Computed properties of Au5InP (P4/mmm)

This crystal was derived from Ni5InP (P4/mmm; itself a constructed crystal) by replacing Ni by Au.

Our DFT code relaxed the cell in r2SCAN, with our DFT code's soft PAW datasets, plane waves to 500 eV, Gaussian smearing of 0.1 eV. A copy was also relaxed with PBEsol (our DFT code).

Computing times, on virtual CPUs of a shared AMD EPYC server
Method | k-points | One run
r2SCAN (our DFT code) | 9×9×6 | 48 s on 1 CPU
PBEsol (our DFT code) | 9×9×6 | 28 s on 1 CPU
r2SCAN+rVV10 (our DFT code) | 9×9×6 | 24 s on 1 CPU
HSE06 (our DFT code) | 7×7×5 | 47 s on 6 CPUs
HSE12+SOC (our DFT code) | 7×7×5 | 2.5 min on 16 CPUs
One run is the wall time to compute the 7-atom cell from scratch, at fixed geometry with those k-points, plus any analysis of its bands, orbitals and charges, which differs between methods.

The formation energy's elemental references include orthorhombic P. The resistivity is only the part that phonons cause in a perfect, ordered crystal, by the Boltzmann equation with harmonic phonons and no thermal expansion. In tests, half of 74 compounds measured 1.1 to 2 times r2SCAN's value, or 1.2 to 2.1 times PBEsol's, in part from their defects. A quarter measured more, carbides often several times as much, and a few about a third less than was computed. Spin-orbit coupling is left out, and can matter with Au: in tests with Ta, W, Re, Ir and Pt, leaving it out put the resistivity 4 to 36% low. The mean over directions is the inverse of the mean conductivity, and is near a polycrystal's value.

The crystal is tetragonal (P4/mmm). Its primitive cell in extended XYZ format, in Å:
7
Lattice="4.2963 0 0 0 4.2963 0 0 0 7.0018" pbc="T T T"
P 0 0 3.501
Au 0 0 0
Au 0 2.148 2.001
Au 0 2.148 5.001
Au 2.148 0 2.001
Au 2.148 0 5.001
In 2.148 2.148 0

At 0 K, r2SCAN finds an imaginary vibration in a supercell of 126 atoms, which may only come from too few k-points, though PBEsol finds no imaginary vibration in a supercell of 126 atoms. In r2SCAN it is unstable against its elements.

Property | Method and value
Formation energy (eV/atom) | r2SCAN gives 0.045, PBEsol gives 0.018
Volume per atom (Å³) | r2SCAN gives 18.46, PBEsol gives 17.95
Resistivity from phonons at 300 K (mean over directions), in μΩ cm | PBEsol gives 31.5
Bulk modulus (GPa) | PBEsol gives 132

It has no band gap in r2SCAN. It has none in HSE06 or HSE12+SOC either. VdW-DF2 in the program VASP disagrees on the volume per atom, giving 21.90 Å³.